Relaxed structures from a DFT study of interstitial O at the (011) twin boundary in C54 TiSi2

They can include metastable forms and reference structures, such as a clean host or a free molecule. Learned potentials proposed many of the starting structures, and made any amorphous part.

A slab (1 O, 128 Si and 64 Ti atoms), relaxed in r2SCAN with the first 40 atoms held:
193
Lattice="9.5577 5.9227 0 -9.5577 5.9227 0 0 0 36.36" pbc="T T F"
Si 0.636 0.672 14.702
Si -5.349 3.63 14.705
Si -0.57 3.63 14.705
Si 4.209 3.63 14.705
Si -4.143 6.595 14.702
Si 0.636 6.595 14.702
Si 5.415 6.595 14.702
Si -0.57 9.553 14.705
Si -2.964 2.669 15.547
Si 1.815 2.669 15.547
Si -6.527 5.633 15.548
Si -1.748 5.633 15.548
Si 3.031 5.633 15.548
Si 7.81 5.633 15.548
Si -2.964 8.592 15.547
Si 1.815 8.592 15.547
Ti -0.604 1.732 16.701
Ti -4.108 4.691 16.7
Ti 0.671 4.692 16.7
Ti 5.45 4.691 16.7
Ti -5.383 7.656 16.701
Ti -0.604 7.655 16.701
Ti 4.175 7.655 16.701
Ti 0.671 10.614 16.7
Si -2.963 2.673 17.856
Si 1.816 2.673 17.856
Si -6.526 5.635 17.856
Si -1.747 5.635 17.856
Si 3.032 5.635 17.856
Si 7.811 5.635 17.856
Si -2.963 8.596 17.856
Si 1.816 8.596 17.856
Si 0.637 0.671 18.694
Si -5.348 3.632 18.695
Si -0.569 3.632 18.695
Si 4.21 3.632 18.695
Si -4.142 6.594 18.694
Si 0.637 6.594 18.694
Si 5.416 6.594 18.694
Si -0.569 9.555 18.695
Si -0.214 3.078 6.498
Si 4.565 3.078 6.498
Si -0.215 9.001 6.498
Si 4.565 9.001 6.498
Si -5.43 5.34 6.906
Si -0.651 5.34 6.906
Si 4.128 5.34 6.906
Si -0.651 11.263 6.905
Ti -2.95 4.286 7.746
Ti 1.829 4.286 7.746
Ti 6.608 4.286 7.746
Ti 1.829 10.208 7.746
Ti -1.768 1.413 7.801
Ti -6.546 7.336 7.801
Ti -1.767 7.336 7.801
Ti 3.012 7.336 7.801
Si -8.889 6.335 8.734
Si -4.111 6.335 8.734
Si 0.669 6.335 8.734
Si 5.447 6.335 8.734
Si -5.333 3.397 8.818
Si -0.554 3.396 8.818
Si 4.225 3.397 8.818
Si -0.554 9.319 8.818
Si -2.966 2.441 9.727
Si 1.813 2.441 9.727
Si -6.502 5.354 9.725
Si -1.723 5.354 9.725
Si 3.056 5.354 9.726
Si 7.835 5.354 9.725
Si -2.966 8.363 9.727
Si 1.812 8.363 9.727
Ti -0.564 1.477 10.703
Ti -4.131 4.471 10.728
Ti 0.648 4.471 10.728
Ti 5.427 4.471 10.728
Ti -5.343 7.4 10.703
Ti -0.564 7.4 10.703
Ti 4.215 7.4 10.703
Ti 0.648 10.393 10.728
Si -1.753 3.527 11.686
Si 3.026 3.527 11.686
Si -7.726 6.507 11.668
Si -2.947 6.507 11.668
Si 1.831 6.507 11.668
Si 6.611 6.507 11.668
Si -1.753 9.45 11.686
Si 3.026 9.45 11.686
Si 0.622 2.517 12.718
Si -5.333 5.48 12.723
Si -0.554 5.481 12.723
Si 4.225 5.481 12.723
Si -4.157 8.44 12.719
Si 0.621 8.44 12.719
Si 5.4 8.44 12.719
Si -0.554 11.403 12.723
Ti -1.749 1.593 13.671
Ti -2.965 4.554 13.672
Ti 1.814 4.553 13.672
Ti 6.593 4.554 13.672
Ti -6.528 7.516 13.67
Ti -1.749 7.516 13.671
Ti 3.03 7.516 13.67
Ti 1.814 10.476 13.672
Ti -1.745 1.596 19.728
Ti -2.966 4.554 19.728
Ti 1.812 4.556 19.728
Ti 6.592 4.556 19.728
Ti -6.524 7.516 19.728
Ti -1.744 7.517 19.73
Ti 3.034 7.517 19.728
Ti 1.813 10.478 19.726
Si 0.622 2.527 20.683
Si -5.334 5.487 20.683
Si -0.554 5.486 20.683
Si 4.223 5.489 20.681
Si -4.155 8.451 20.682
Si 0.624 8.451 20.684
Si 5.401 8.451 20.684
Si -0.556 11.411 20.681
Si -1.756 3.539 21.727
Si 3.022 3.538 21.722
Si -7.738 6.499 21.722
Si -2.96 6.496 21.722
Si 1.821 6.497 21.721
Si 6.602 6.501 21.721
Si -1.755 9.464 21.722
Si 3.021 9.46 21.722
Ti -0.564 1.497 22.683
Ti -4.152 4.458 22.684
Ti 0.63 4.459 22.686
Ti 5.41 4.464 22.678
Ti -5.344 7.417 22.675
Ti -0.566 7.42 22.678
Ti 4.217 7.42 22.682
Ti 0.626 10.383 22.681
Si -2.957 2.419 23.641
Si 1.821 2.414 23.628
Si -6.539 5.374 23.632
Si -1.761 5.382 23.637
Si 3.024 5.388 23.637
Si 7.799 5.383 23.641
Si -2.958 8.346 23.631
Si 1.827 8.348 23.637
Si 0.627 0.451 24.675
Si -5.34 3.429 24.693
Si -0.562 3.435 24.686
Si 4.215 3.419 24.656
Si -4.149 6.376 24.663
Si 0.64 6.388 24.666
Si 5.41 6.38 24.675
Si -0.56 9.354 24.679
Ti -1.744 1.403 25.64
Ti 6.604 4.341 25.647
Ti 1.827 4.354 25.625
Ti -6.535 7.327 25.628
Ti -1.752 7.33 25.633
Ti 3.019 7.315 25.644
Ti 1.823 10.265 25.647
Ti -2.958 4.346 25.654
Si 0.65 2.318 26.642
Si -5.366 5.283 26.627
Si -0.555 5.279 26.562
Si 4.22 5.319 26.621
Si -4.158 8.249 26.601
Si 0.649 8.228 26.587
Si 5.43 8.236 26.661
Si -0.573 11.214 26.657
Si -7.759 6.234 27.542
Si 6.608 6.257 27.547
Si -1.745 3.274 27.619
Si 3.045 3.295 27.608
Si -3.008 6.287 27.558
Si -1.74 9.216 27.644
Si 3.043 9.216 27.644
Si 1.869 6.362 27.74
Ti -0.588 1.243 28.608
Ti 5.372 4.23 28.599
Ti -4.155 4.309 28.607
Ti -5.408 7.196 28.563
Ti -0.549 7.176 28.573
Ti 0.642 10.11 28.571
Ti 0.517 4.41 28.709
Ti 4.269 7.141 28.687
Si 1.722 2.26 29.384
Si 2.989 4.879 29.441
Si -3.003 2.309 29.486
Si -2.987 8.021 29.479
Si 1.984 8.145 29.511
O -0.7 5.521 29.801
Si -2.398 5.722 29.826
Si -7.309 5.893 29.835
Si 6.929 5.957 29.854

A slab (1 O, 128 Si and 64 Ti atoms), relaxed in r2SCAN with the first 40 atoms held:
193
Lattice="9.5577 5.9227 0 -9.5577 5.9227 0 0 0 36.36" pbc="T T F"
Si 0.636 0.672 14.702
Si -5.349 3.63 14.705
Si -0.57 3.63 14.705
Si 4.209 3.63 14.705
Si -4.143 6.595 14.702
Si 0.636 6.595 14.702
Si 5.415 6.595 14.702
Si -0.57 9.553 14.705
Si -2.964 2.669 15.547
Si 1.815 2.669 15.547
Si -6.527 5.633 15.548
Si -1.748 5.633 15.548
Si 3.031 5.633 15.548
Si 7.81 5.633 15.548
Si -2.964 8.592 15.547
Si 1.815 8.592 15.547
Ti -0.604 1.732 16.701
Ti -4.108 4.691 16.7
Ti 0.671 4.692 16.7
Ti 5.45 4.691 16.7
Ti -5.383 7.656 16.701
Ti -0.604 7.655 16.701
Ti 4.175 7.655 16.701
Ti 0.671 10.614 16.7
Si -2.963 2.673 17.856
Si 1.816 2.673 17.856
Si -6.526 5.635 17.856
Si -1.747 5.635 17.856
Si 3.032 5.635 17.856
Si 7.811 5.635 17.856
Si -2.963 8.596 17.856
Si 1.816 8.596 17.856
Si 0.637 0.671 18.694
Si -5.348 3.632 18.695
Si -0.569 3.632 18.695
Si 4.21 3.632 18.695
Si -4.142 6.594 18.694
Si 0.637 6.594 18.694
Si 5.416 6.594 18.694
Si -0.569 9.555 18.695
Si -0.214 3.078 6.498
Si 4.565 3.078 6.498
Si -0.214 9.001 6.498
Si 4.565 9.001 6.498
Si -5.43 5.34 6.906
Si -0.651 5.341 6.906
Si 4.128 5.34 6.906
Si -0.651 11.263 6.906
Ti -2.95 4.286 7.746
Ti 1.828 4.286 7.746
Ti 6.607 4.286 7.746
Ti 1.829 10.209 7.746
Ti -1.768 1.413 7.801
Ti -6.546 7.336 7.801
Ti -1.768 7.336 7.801
Ti 3.011 7.336 7.801
Si -8.889 6.335 8.734
Si -4.111 6.335 8.734
Si 0.668 6.335 8.734
Si 5.447 6.335 8.734
Si -5.333 3.397 8.818
Si -0.554 3.397 8.818
Si 4.225 3.397 8.818
Si -0.554 9.319 8.818
Si -2.967 2.441 9.727
Si 1.812 2.441 9.727
Si -6.502 5.354 9.725
Si -1.723 5.354 9.725
Si 3.056 5.354 9.725
Si 7.835 5.354 9.726
Si -2.967 8.363 9.727
Si 1.812 8.363 9.727
Ti -0.564 1.477 10.704
Ti -4.131 4.471 10.728
Ti 0.648 4.471 10.728
Ti 5.427 4.471 10.728
Ti -5.343 7.4 10.703
Ti -0.564 7.4 10.703
Ti 4.215 7.4 10.703
Ti 0.648 10.394 10.728
Si -1.752 3.527 11.686
Si 3.026 3.527 11.686
Si -7.726 6.507 11.668
Si -2.947 6.507 11.668
Si 1.831 6.507 11.668
Si 6.61 6.507 11.668
Si -1.752 9.45 11.686
Si 3.026 9.45 11.686
Si 0.622 2.518 12.719
Si -5.333 5.48 12.723
Si -0.554 5.481 12.723
Si 4.224 5.48 12.723
Si -4.157 8.44 12.719
Si 0.622 8.44 12.719
Si 5.4 8.441 12.718
Si -0.554 11.403 12.723
Ti -1.749 1.593 13.671
Ti -2.965 4.554 13.672
Ti 1.814 4.554 13.672
Ti 6.593 4.553 13.672
Ti -6.528 7.516 13.67
Ti -1.749 7.516 13.671
Ti 3.03 7.516 13.67
Ti 1.814 10.476 13.672
Ti -1.746 1.594 19.729
Ti -2.967 4.557 19.727
Ti 1.812 4.555 19.728
Ti 6.591 4.556 19.727
Ti -6.523 7.519 19.729
Ti -1.745 7.518 19.731
Ti 3.034 7.519 19.727
Ti 1.813 10.479 19.73
Si 0.624 2.527 20.682
Si -5.332 5.489 20.683
Si -0.557 5.489 20.68
Si 4.223 5.489 20.678
Si -4.156 8.451 20.681
Si 0.624 8.452 20.685
Si 5.4 8.45 20.683
Si -0.557 11.41 20.681
Si -1.755 3.536 21.719
Si 3.023 3.541 21.723
Si -7.733 6.501 21.723
Si -2.961 6.498 21.724
Si 1.822 6.498 21.718
Si 6.597 6.498 21.722
Si -1.76 9.465 21.726
Si 3.025 9.463 21.726
Ti -0.562 1.499 22.677
Ti -4.152 4.456 22.686
Ti 0.631 4.461 22.673
Ti 5.403 4.459 22.678
Ti -5.339 7.423 22.679
Ti -0.568 7.421 22.679
Ti 4.215 7.42 22.686
Ti 0.626 10.39 22.681
Si -2.951 2.414 23.626
Si 1.832 2.429 23.641
Si -6.533 5.387 23.636
Si -1.758 5.379 23.635
Si 3.018 5.385 23.637
Si 7.795 5.385 23.643
Si -2.964 8.345 23.639
Si 1.819 8.346 23.628
Si 0.631 0.475 24.668
Si -5.349 3.438 24.691
Si -0.554 3.431 24.671
Si 4.212 3.451 24.688
Si -4.157 6.371 24.677
Si 0.626 6.382 24.659
Si 5.398 6.388 24.683
Si -0.567 9.352 24.672
Ti -1.752 1.406 25.638
Ti -2.963 4.325 25.628
Ti -1.762 7.308 25.625
Ti 3.019 7.318 25.623
Ti 1.812 10.274 25.617
Ti 1.833 4.371 25.658
Ti 6.583 4.366 25.661
Ti -6.515 7.33 25.655
Si 0.667 2.342 26.633
Si -0.596 5.293 26.606
Si -4.151 8.227 26.596
Si 0.656 8.246 26.63
Si 5.425 8.182 26.591
Si -0.576 11.23 26.611
Si -5.337 5.264 26.679
Si 4.231 5.308 26.706
Si -7.754 6.26 27.532
Si 1.801 6.263 27.548
Si -1.706 9.188 27.467
Si -1.698 3.303 27.609
Si 3.048 3.33 27.645
Si -3.006 6.239 27.574
Si 6.627 6.244 27.619
Si 2.967 9.242 27.572
Ti -0.498 1.254 28.607
Ti 5.538 4.153 28.593
Ti 0.546 4.328 28.609
Ti -5.426 7.194 28.56
Ti -0.57 7.174 28.618
Ti 0.509 10.232 28.644
Ti -4.081 4.015 28.653
Ti 4.214 7.333 28.699
Si 1.723 2.348 29.463
Si 1.719 8.266 29.466
Si -2.027 5.299 29.563
Si -3.133 7.515 29.719
Si 7.397 5.693 29.819
O 5.068 8.547 29.77
Si -1.698 9.33 29.819
Si -7.442 6.008 29.852
Si 2.143 6.006 29.869

A slab (128 Si and 64 Ti atoms), relaxed in r2SCAN with the first 40 atoms held:
192
Lattice="9.5577 5.9227 0 -9.5577 5.9227 0 0 0 36.36" pbc="T T F"
Si 0.636 0.672 14.702
Si -5.349 3.63 14.705
Si -0.57 3.63 14.705
Si 4.209 3.63 14.705
Si -4.143 6.595 14.702
Si 0.636 6.595 14.702
Si 5.415 6.595 14.702
Si -0.57 9.553 14.705
Si -2.964 2.669 15.547
Si 1.815 2.669 15.547
Si -6.527 5.633 15.548
Si -1.748 5.633 15.548
Si 3.031 5.633 15.548
Si 7.81 5.633 15.548
Si -2.964 8.592 15.547
Si 1.815 8.592 15.547
Ti -0.604 1.732 16.701
Ti -4.108 4.691 16.7
Ti 0.671 4.692 16.7
Ti 5.45 4.691 16.7
Ti -5.383 7.656 16.701
Ti -0.604 7.655 16.701
Ti 4.175 7.655 16.701
Ti 0.671 10.614 16.7
Si -2.963 2.673 17.856
Si 1.816 2.673 17.856
Si -6.526 5.635 17.856
Si -1.747 5.635 17.856
Si 3.032 5.635 17.856
Si 7.811 5.635 17.856
Si -2.963 8.596 17.856
Si 1.816 8.596 17.856
Si 0.637 0.671 18.694
Si -5.348 3.632 18.695
Si -0.569 3.632 18.695
Si 4.21 3.632 18.695
Si -4.142 6.594 18.694
Si 0.637 6.594 18.694
Si 5.416 6.594 18.694
Si -0.569 9.555 18.695
Si -0.214 3.078 6.498
Si 4.565 3.078 6.498
Si -0.213 9 6.498
Si 4.565 9 6.498
Si -5.43 5.34 6.906
Si -0.651 5.341 6.905
Si 4.128 5.34 6.906
Si -0.651 11.262 6.906
Ti -2.95 4.286 7.746
Ti 1.828 4.286 7.746
Ti 6.607 4.286 7.746
Ti 1.828 10.209 7.746
Ti -1.768 1.413 7.801
Ti -6.546 7.336 7.801
Ti -1.768 7.336 7.801
Ti 3.011 7.336 7.801
Si -8.889 6.335 8.734
Si -4.111 6.335 8.734
Si 0.668 6.335 8.734
Si 5.447 6.335 8.734
Si -5.333 3.397 8.818
Si -0.554 3.397 8.818
Si 4.225 3.397 8.818
Si -0.554 9.319 8.818
Si -2.967 2.441 9.727
Si 1.812 2.441 9.727
Si -6.502 5.354 9.725
Si -1.723 5.354 9.725
Si 3.056 5.354 9.725
Si 7.835 5.354 9.725
Si -2.967 8.364 9.727
Si 1.812 8.363 9.727
Ti -0.564 1.477 10.703
Ti -4.131 4.471 10.728
Ti 0.648 4.471 10.728
Ti 5.426 4.471 10.728
Ti -5.343 7.4 10.703
Ti -0.564 7.4 10.703
Ti 4.215 7.4 10.703
Ti 0.648 10.394 10.728
Si -1.752 3.527 11.686
Si 3.026 3.527 11.686
Si -7.727 6.507 11.668
Si -2.947 6.507 11.668
Si 1.831 6.507 11.668
Si 6.61 6.507 11.668
Si -1.752 9.45 11.686
Si 3.026 9.45 11.686
Si 0.621 2.518 12.718
Si -5.333 5.481 12.723
Si -0.554 5.48 12.723
Si 4.225 5.481 12.723
Si -4.157 8.44 12.718
Si 0.622 8.44 12.719
Si 5.4 8.44 12.719
Si -0.554 11.403 12.723
Ti -1.749 1.593 13.671
Ti -2.965 4.554 13.672
Ti 1.814 4.554 13.672
Ti 6.593 4.553 13.672
Ti -6.528 7.516 13.67
Ti -1.749 7.516 13.67
Ti 3.03 7.516 13.67
Ti 1.814 10.476 13.672
Ti -1.745 1.594 19.727
Ti -2.966 4.557 19.727
Ti 1.812 4.555 19.727
Ti 6.591 4.556 19.727
Ti -6.524 7.519 19.73
Ti -1.745 7.517 19.729
Ti 3.034 7.519 19.731
Ti 1.812 10.478 19.729
Si 0.622 2.528 20.683
Si -5.333 5.489 20.682
Si -0.556 5.488 20.684
Si 4.225 5.487 20.68
Si 0.622 8.45 20.683
Si -4.155 8.451 20.682
Si 5.404 8.453 20.683
Si -0.558 11.411 20.681
Si -1.755 3.54 21.724
Si 3.023 3.54 21.727
Si -7.733 6.499 21.723
Si -2.957 6.5 21.724
Si 1.822 6.499 21.725
Si 6.598 6.496 21.719
Si -1.756 9.461 21.723
Si 3.022 9.466 21.725
Ti -0.563 1.497 22.682
Ti -4.153 4.463 22.683
Ti 0.63 4.462 22.683
Ti 5.406 4.453 22.679
Ti -5.339 7.42 22.68
Ti -0.563 7.416 22.681
Ti 4.214 7.422 22.673
Ti 0.628 10.385 22.675
Si -2.961 2.426 23.633
Si 1.83 2.418 23.639
Si -6.54 5.389 23.643
Si -1.759 5.377 23.637
Si 3.022 5.381 23.639
Si 7.801 5.38 23.635
Si -2.955 8.341 23.635
Si 1.818 8.347 23.634
Si 0.644 0.456 24.665
Si -5.346 3.44 24.669
Si -0.544 3.432 24.686
Si 4.219 3.428 24.684
Si -4.157 6.385 24.687
Si 0.634 6.38 24.672
Si 5.399 6.378 24.658
Si -0.559 9.349 24.671
Ti -1.73 1.404 25.602
Ti 1.827 4.333 25.649
Ti 6.598 4.36 25.649
Ti -1.75 7.332 25.63
Ti 3.017 7.349 25.636
Ti -2.958 4.35 25.657
Ti -6.52 7.326 25.653
Ti 1.834 10.269 25.664
Si -0.587 5.294 26.622
Si 4.172 5.299 26.606
Si 5.404 8.221 26.572
Si -0.556 11.221 26.591
Si 0.662 2.298 26.656
Si -5.333 5.31 26.712
Si -4.132 8.242 26.654
Si 0.64 8.248 26.652
Si -2.956 6.252 27.536
Si 1.786 6.258 27.528
Si 6.589 6.312 27.467
Si -1.67 3.266 27.581
Si 3.046 3.288 27.648
Si -7.714 6.256 27.564
Si -1.746 9.241 27.633
Si 3.076 9.238 27.655
Ti -3.975 4.128 28.527
Ti 4.147 7.149 28.541
Ti 0.581 4.275 28.558
Ti 5.421 4.359 28.57
Ti -0.606 7.173 28.617
Ti 0.557 10.224 28.614
Ti -0.572 1.181 28.655
Ti -5.329 7.189 28.66
Si 1.726 8.173 29.406
Si 1.705 2.327 29.503
Si -2.96 8.307 29.535
Si -1.784 10.636 29.689
Si 2.193 5.906 29.832
Si 6.458 6.69 29.767
Si -7.433 5.998 29.886
Si -2.786 6.019 29.874
